Relaxed structures from a DFT study of InMe3 adsorbed on bare AlN(10-10)

They can include metastable forms and reference structures, such as a clean host or a free molecule. Learned potentials proposed many of the starting structures, and made any amorphous part.

A slab (Al48C3H9InN48), relaxed in r2SCAN+rVV10 with the first 48 atoms held:
109
Lattice="10.556 0 0 -4.6852 8.7729 0 0 0 30" pbc="T T F"
N 8.3 0.931 5.001
N 0.482 2.393 5
N 3.22 3.856 5
N 5.958 5.318 5
N -1.861 6.78 5
N 0.877 8.242 5
Al 1.306 0.851 5.201
Al 4.044 2.313 5.201
Al 6.782 3.775 5.202
Al -1.037 5.237 5.201
Al 1.701 6.699 5.201
Al 4.439 8.161 5.201
Al 6.656 0.716 5.763
N 3.024 0.928 5.84
Al -1.162 2.178 5.763
N 5.762 2.39 5.841
Al 1.576 3.64 5.763
N -2.057 3.853 5.841
Al 4.313 5.102 5.763
N 0.681 5.315 5.84
Al -3.505 6.564 5.763
N 3.419 6.777 5.84
Al -0.767 8.026 5.763
N -4.399 8.239 5.84
N 6.92 0.221 7.64
N -0.898 1.683 7.64
N 1.84 3.146 7.64
N 4.577 4.608 7.64
N -3.241 6.07 7.64
N -0.503 7.532 7.64
Al -0.009 0.019 7.68
Al 2.728 1.482 7.68
Al 5.466 2.944 7.681
Al -2.352 4.406 7.681
Al 0.386 5.868 7.68
Al 3.123 7.33 7.68
Al 5.277 0.003 8.512
N 1.644 0.218 8.535
Al 8.015 1.465 8.512
N 4.381 1.681 8.535
Al 0.197 2.927 8.512
N 7.119 3.143 8.536
Al 2.934 4.389 8.512
N -0.699 4.605 8.535
Al 5.673 5.851 8.512
N 2.038 6.067 8.535
Al -2.146 7.314 8.512
N 4.777 7.529 8.535
N 8.278 0.95 10.327
Al 4.102 2.182 10.347
N 0.453 2.407 10.332
Al 6.858 3.654 10.347
N 3.2 3.861 10.314
N 5.964 5.337 10.314
Al 1.741 6.594 10.317
N -1.856 6.812 10.332
Al 4.504 8.069 10.317
N 0.874 8.271 10.327
Al 1.357 0.732 10.357
Al -0.967 5.128 10.357
Al 4.312 5.104 11.133
N 3.42 6.774 11.134
Al 6.627 0.769 11.235
N 2.996 0.951 11.223
Al 9.348 2.201 11.22
N 5.743 2.426 11.197
Al 1.547 3.666 11.173
N -2.059 3.888 11.224
N 0.69 5.353 11.25
Al -3.511 6.602 11.173
Al -0.762 8.077 11.22
N 6.119 8.253 11.25
Al 3.128 7.322 12.862
N 6.932 0.199 13.037
N 9.639 1.661 13.044
N 1.836 3.135 13.015
N 4.588 4.588 12.968
N -3.23 6.067 13.015
N -0.473 7.535 13.044
Al 10.539 0.013 13.124
Al 2.756 1.446 13.099
Al 5.497 2.887 13.07
Al 8.217 4.364 13.1
Al 0.395 5.87 13.123
Al 2.904 4.469 13.626
Al 5.623 5.922 13.627
Al 0.115 3.039 13.652
Al -2.193 7.444 13.653
N 4.381 1.692 13.838
N 7.109 3.15 13.838
Al 5.242 0.103 13.949
N 1.635 0.2 13.878
Al 7.952 1.55 13.949
N -0.679 4.602 13.879
N 2.136 6.086 13.896
N 4.706 7.46 13.898
In 3.025 7.509 15.507
C 8.451 1.153 15.923
H 8.713 2.228 15.908
C 0.606 8.224 15.92
H -0.414 8.65 15.914
H 9.379 0.654 16.222
H 0.466 7.17 16.182
H 7.745 1.117 16.756
H 1.044 8.744 16.777
H 4.424 6.36 17.538
C 3.409 6.753 17.478
H 2.699 5.96 17.709
H 3.297 7.559 18.202

A slab (Al48C3H9InN48), relaxed in r2SCAN+rVV10 with the first 48 atoms held:
109
Lattice="10.556 0 0 -4.6852 8.7729 0 0 0 30" pbc="T T F"
N 8.3 0.931 5.001
N 0.482 2.393 5
N 3.22 3.856 5
N 5.958 5.318 5
N -1.861 6.78 5
N 0.877 8.242 5
Al 1.306 0.851 5.201
Al 4.044 2.313 5.201
Al 6.782 3.775 5.202
Al -1.037 5.237 5.201
Al 1.701 6.699 5.201
Al 4.439 8.161 5.201
Al 6.656 0.716 5.763
N 3.024 0.928 5.84
Al -1.162 2.178 5.763
N 5.762 2.39 5.841
Al 1.576 3.64 5.763
N -2.057 3.853 5.841
Al 4.313 5.102 5.763
N 0.681 5.315 5.84
Al -3.505 6.564 5.763
N 3.419 6.777 5.84
Al -0.767 8.026 5.763
N -4.399 8.239 5.84
N 6.92 0.221 7.64
N -0.898 1.683 7.64
N 1.84 3.146 7.64
N 4.577 4.608 7.64
N -3.241 6.07 7.64
N -0.503 7.532 7.64
Al -0.009 0.019 7.68
Al 2.728 1.482 7.68
Al 5.466 2.944 7.681
Al -2.352 4.406 7.681
Al 0.386 5.868 7.68
Al 3.123 7.33 7.68
Al 5.277 0.003 8.512
N 1.644 0.218 8.535
Al 8.015 1.465 8.512
N 4.381 1.681 8.535
Al 0.197 2.927 8.512
N 7.119 3.143 8.536
Al 2.934 4.389 8.512
N -0.699 4.605 8.535
Al 5.673 5.851 8.512
N 2.038 6.067 8.535
Al -2.146 7.314 8.512
N 4.777 7.529 8.535
Al 1.354 0.74 10.321
N 8.287 0.952 10.335
Al 4.113 2.211 10.322
N 0.474 2.419 10.328
N 3.211 3.874 10.319
Al -0.983 5.117 10.341
N 5.934 5.333 10.332
Al 1.775 6.587 10.345
N -1.878 6.795 10.318
N 0.881 8.261 10.309
Al 6.831 3.654 10.356
Al 4.508 8.051 10.358
Al 6.627 0.734 11.216
N 3.018 0.934 11.15
Al -1.18 2.212 11.181
N 5.729 2.405 11.246
Al 1.566 3.703 11.191
N 8.476 3.873 11.23
Al 4.273 5.128 11.223
N 0.659 5.343 11.188
Al 7.028 6.593 11.172
N 3.42 6.812 11.216
Al -0.755 8.042 11.164
N -4.388 8.281 11.262
Al 2.731 1.475 12.892
N 6.917 0.209 13.038
N -0.871 1.666 13.045
N 1.854 3.127 13.004
N 4.567 4.579 13.039
N 7.311 6.062 13.022
N -0.484 7.52 12.961
Al 0.024 0.001 13.146
Al 5.469 2.928 13.103
Al 8.204 4.376 13.103
Al 0.421 5.848 13.052
Al 3.137 7.295 13.09
Al 0.135 3.091 13.623
Al -2.159 7.398 13.613
Al 7.948 1.576 13.661
Al 5.585 5.959 13.658
N 4.335 1.613 13.837
N -0.703 4.622 13.845
N 2.039 6.06 13.795
N 7.114 3.119 13.882
N 4.798 7.524 13.884
Al 0.594 8.729 13.924
N 1.76 0.238 13.953
Al 2.881 4.474 13.966
In 3.225 1.297 15.584
H 1.392 7.478 15.836
C 3.212 4.092 15.928
C 0.597 8.238 15.886
H 3.377 5.15 16.189
H 4.117 3.588 16.296
H -0.241 7.681 16.328
H 5.602 0.209 16.626
H 2.375 3.811 16.577
C 2.525 1.084 17.572
H 1.522 1.502 17.637
H 2.499 0.025 17.821
H 3.189 1.614 18.25

A slab (Al48C3H9InN48), relaxed in r2SCAN+rVV10 with the first 48 atoms held:
109
Lattice="10.556 0 0 -4.6852 8.7729 0 0 0 30" pbc="T T F"
N 8.3 0.931 5.001
N 0.482 2.393 5
N 3.22 3.856 5
N 5.958 5.318 5
N -1.861 6.78 5
N 0.877 8.242 5
Al 1.306 0.851 5.201
Al 4.044 2.313 5.201
Al 6.782 3.775 5.202
Al -1.037 5.237 5.201
Al 1.701 6.699 5.201
Al 4.439 8.161 5.201
Al 6.656 0.716 5.763
N 3.024 0.928 5.84
Al -1.162 2.178 5.763
N 5.762 2.39 5.841
Al 1.576 3.64 5.763
N -2.057 3.853 5.841
Al 4.313 5.102 5.763
N 0.681 5.315 5.84
Al -3.505 6.564 5.763
N 3.419 6.777 5.84
Al -0.767 8.026 5.763
N -4.399 8.239 5.84
N 6.92 0.221 7.64
N -0.898 1.683 7.64
N 1.84 3.146 7.64
N 4.577 4.608 7.64
N -3.241 6.07 7.64
N -0.503 7.532 7.64
Al -0.009 0.019 7.68
Al 2.728 1.482 7.68
Al 5.466 2.944 7.681
Al -2.352 4.406 7.681
Al 0.386 5.868 7.68
Al 3.123 7.33 7.68
Al 5.277 0.003 8.512
N 1.644 0.218 8.535
Al 8.015 1.465 8.512
N 4.381 1.681 8.535
Al 0.197 2.927 8.512
N 7.119 3.143 8.536
Al 2.934 4.389 8.512
N -0.699 4.605 8.535
Al 5.673 5.851 8.512
N 2.038 6.067 8.535
Al -2.146 7.314 8.512
N 4.777 7.529 8.535
Al 1.371 0.747 10.345
N 8.291 0.952 10.319
N 0.471 2.412 10.317
Al 6.834 3.653 10.323
N 3.199 3.872 10.328
Al -0.964 5.127 10.321
N 5.943 5.335 10.321
N -1.866 6.801 10.321
Al 4.488 8.051 10.344
N 0.876 8.268 10.331
Al 4.113 2.201 10.356
Al 1.753 6.578 10.36
N -2.059 3.862 11.143
Al -3.536 6.625 11.144
Al 6.663 0.755 11.213
N 3.02 0.955 11.224
Al -1.163 2.184 11.221
N 5.766 2.428 11.247
Al 1.538 3.657 11.209
Al 4.284 5.133 11.174
N 3.397 6.797 11.227
Al -0.776 8.065 11.178
N -4.419 8.275 11.203
N 0.644 5.331 11.254
Al -2.332 4.38 12.886
N 6.933 0.224 13.036
N -0.899 1.689 13.021
N 1.835 3.139 13.019
N 4.595 4.58 13.022
N -3.224 6.047 12.973
N -0.489 7.496 13.029
Al -0.014 0.026 13.079
Al 2.748 1.476 13.099
Al 5.503 2.916 13.115
Al 0.382 5.809 13.132
Al 3.118 7.308 13.105
Al 5.605 5.988 13.602
Al -2.223 7.452 13.607
Al 5.221 0.119 13.66
Al 2.866 4.5 13.656
N 1.649 0.209 13.827
N 4.785 7.515 13.834
Al 8.023 1.477 13.936
N 4.405 1.672 13.877
N 7.196 3.196 13.877
N -0.788 4.545 13.911
N 2.031 6.041 13.881
Al 0.208 2.909 13.956
In 8.453 3.851 15.566
H 8.633 0.123 15.925
C 8.131 1.098 15.917
C 0.533 2.53 15.904
H 0.482 1.459 16.109
H 1.585 2.819 16.051
H 7.094 0.957 16.252
H 8.623 1.643 16.732
H 0.018 3.041 16.73
C 8.044 4.599 17.523
H 7.484 5.531 17.454
H -1.573 4.78 18.042
H 7.455 3.861 18.065
